Relaxed crystal structures

Ca2MnCoH8 (Amm2), relaxed in PBEsol:
{"group": "Amm2", "cell": {"a": 4.893, "b": 3.451, "c": 11.734}, "sites": [["Ca", "2a", 0, 0, 0.367], ["Ca", "2b", 0.5, 0, 0.6335], ["Mn", "2a", 0, 0, 0.0907], ["Co", "2b", 0.5, 0, 0.9115], ["H", "4c", 0.2879, 0, 1.0142], ["H", "2a", 0, 0, 0.584], ["H", "2b", 0.5, 0, 0.4095], ["H", "4c", 0.2211, 0, 0.1913], ["H", "4c", 0.2893, 0, 0.817]]}

CaFeH4 (Cmcm), relaxed in PBEsol:
{"group": "Cmcm", "cell": {"a": 3.372, "b": 11.73, "c": 4.877}, "sites": [["Ca", "4c", 0, 0.3694, 0.25], ["Fe", "4c", 0, 0.092, 0.25], ["H", "4a", 0, 0, 0], ["H", "4c", 0, 0.5925, 0.25], ["H", "8f", 0, 0.1884, 0.0364]]}
